Relaxed structures: P63/mmc La(0001) on P-3m1 Sb2Te(0001)

4 cells of La(0001) on 3 of Sb2Te(0001), with [2-1-10] along [1-100]; the film is strained by −0.3% and −0.3% in the plane and +0.5% along its normal. The learned potential PET-MAD placed the film on the substrate, for up to three pairs of terminations. DFT then relaxed up to 6 Å on each side of the interface, with the rest of the substrate held and the rest of the film rigid, and the same atoms of each slab alone.

The interface (La16Sb18Te9), relaxed in r2SCAN+rVV10:
43
Lattice="0 7.4751 0 -6.4736 -3.7375 0 0 0 40.32" pbc="T T F"
Sb -6.469 -3.735 6.591
Sb -4.311 0.003 6.591
Sb -2.154 3.74 6.591
Sb -6.468 -1.238 8.107
Sb -2.152 -1.238 8.107
Sb -4.31 2.499 8.107
Sb -4.319 -2.494 10.409
Sb -2.162 1.243 10.409
Sb -0.004 4.981 10.409
Sb -4.316 0 11.922
Sb 0 0 11.922
Sb -2.158 3.737 11.922
Te -2.158 -1.246 14.473
Te -4.316 2.492 14.473
Te 0 2.492 14.473
Sb -4.316 -2.492 16.164
Sb -2.158 1.246 16.164
Sb 0 4.983 16.164
Te -6.461 3.726 18.003
Te -2.135 3.744 18.042
Te -4.321 -0.003 18.279
Sb -4.63 2.478 19.924
Sb -0.153 2.688 20.017
Sb -0.796 5.392 20.807
Te -4.604 -2.392 22.066
Te -2.316 1.456 22.066
Te -6.337 1.459 23.513
La -3.675 -0.426 24.403
La -3.65 3.158 24.508
La -0.306 1.17 24.579
La -0.604 4.972 26.411
La -4.779 -2.449 27.582
La -1.755 -0.395 28.048
La -4.623 1.234 28.046
La -1.745 2.854 28.047
La -6.006 -0.571 31.081
La -2.769 1.298 31.081
La -6.006 3.167 31.081
La -2.769 5.036 31.081
La -4.945 -2.434 33.851
La -1.708 -0.565 33.851
La -4.945 1.303 33.851
La -1.708 3.172 33.851

The strained slab of P63/mmc La(0001) alone (La16), relaxed in r2SCAN+rVV10:
16
Lattice="0 7.4751 0 -6.4736 -3.7375 0 0 0 22.4" pbc="T T F"
La -0.608 5.02 6.95
La -3.841 -0.585 6.988
La -0.6 1.278 6.981
La -3.851 3.152 6.979
La -4.905 -2.443 9.765
La -1.666 -0.593 9.769
La -4.927 1.288 9.769
La -1.686 3.141 9.759
La -6.004 -0.58 12.847
La -2.767 1.289 12.847
La -6.004 3.158 12.847
La -2.767 5.027 12.847
La -4.943 -2.443 15.617
La -1.706 -0.574 15.617
La -4.943 1.294 15.617
La -1.706 3.163 15.617

The interface (La16Sb18Te9), relaxed in r2SCAN+rVV10:
43
Lattice="0 7.4751 0 -6.4736 -3.7375 0 0 0 40.32" pbc="T T F"
Te -2.158 -1.245 7.098
Te -4.315 2.493 7.098
Te 0 2.493 7.098
Sb -4.311 -2.487 8.777
Sb -6.469 1.25 8.777
Sb -2.153 1.25 8.777
Te -4.315 0.002 10.74
Te 0.001 0.002 10.74
Te -2.157 3.739 10.74
Sb -2.158 -1.246 12.659
Sb -4.316 2.492 12.659
Sb 0 2.492 12.659
Te -4.316 -2.492 14.35
Te -2.158 1.246 14.35
Te 0 4.983 14.35
Sb -4.316 0 16.901
Sb 0 0 16.901
Sb -2.158 3.737 16.901
Sb -2.16 -1.238 18.438
Sb -4.316 2.492 18.429
Sb -0.034 2.472 18.457
Sb -4.322 4.978 20.455
Sb -6.461 1.222 20.752
Sb -2.242 1.179 20.756
Sb -2.245 3.756 22.101
Sb -6.387 -3.606 22.182
Sb -4.973 -0.577 22.557
La -2.719 0.816 24.061
La -0.169 5.353 24.418
La -3.642 4.314 24.925
La -0.027 1.994 25.123
La -4.159 2.076 27.415
La -0.733 0.034 27.462
La -3.939 -1.36 27.607
La -0.998 3.876 27.784
La -5.561 0.223 30.66
La -2.325 2.091 30.66
La -5.561 3.96 30.66
La -2.325 5.829 30.66
La -4.5 -1.641 33.43
La -1.264 0.228 33.43
La -4.5 2.097 33.43
La -1.264 3.966 33.43
